Relaxed surfaces of LuVO4 (I41/amd)

Miller indices refer to the conventional cell with roughly a = 7.0 Å, c = 6.2 Å. A slab's termination, or an adsorbate's site, needn't be the most stable one. Unless it was free, the lattice is the bulk crystal's, which may come from another functional.

A (310) slab (10 Lu, 40 O and 10 V atoms), relaxed in r2SCAN:
60
Lattice="6.215 0 0 -3.1075 11.0927 0 0 0 27.7115" pbc="T T F"
O 2.588 10.298 7.667
O 2.033 0.465 8.311
O 3.473 6.735 8.788
V -2.348 10.533 8.756
Lu 0.759 10.414 8.983
O -1.312 9.182 9.173
O 1.148 8.343 9.433
O 2.688 3.445 9.927
V 2.33 7.141 9.907
Lu -0.846 7.203 10.045
O 2.837 11.003 10.095
O 1.193 5.898 10.291
O -1.217 5.056 10.553
O 3.44 0.1 10.966
V 3.855 3.847 11.033
Lu 0.797 3.906 11.178
O 3.366 7.585 11.217
O 5.015 2.606 11.399
O 1.261 1.797 11.813
O -0.344 7.892 12.049
V 2.337 0.54 12.208
Lu 5.457 0.563 12.151
O 2.827 4.313 12.344
O -1.868 10.395 12.626
O 1.847 9.55 12.862
O 0.324 4.589 13.181
V 0.77 8.308 13.283
Lu 3.851 8.319 13.288
O 3.422 0.961 13.444
O 1.851 7.066 13.705
O 4.364 6.245 14.006
O -0.314 1.258 14.268
V -0.77 5.003 14.428
Lu 2.364 4.992 14.423
O -0.324 8.722 14.531
O 4.368 3.762 14.849
O 1.868 2.916 15.086
O 3.388 8.998 15.367
V 0.771 1.678 15.504
Lu 3.865 1.656 15.561
O 0.344 5.419 15.663
O 1.847 0.422 15.898
O 1.2 10.706 16.312
O 2.849 5.726 16.494
Lu -0.797 9.405 16.534
O -0.333 2.119 16.746
V 2.36 9.464 16.678
O 1.217 8.255 17.159
O -1.193 7.413 17.421
O 3.378 2.308 17.617
Lu 0.846 6.108 17.666
V 3.885 6.171 17.805
O -2.688 9.866 17.784
O -1.148 4.969 18.279
O 1.312 4.129 18.539
Lu -0.759 2.897 18.728
O 2.742 6.576 18.924
V 2.348 2.779 18.956
O 1.074 1.754 19.401
O 3.627 3.013 20.044
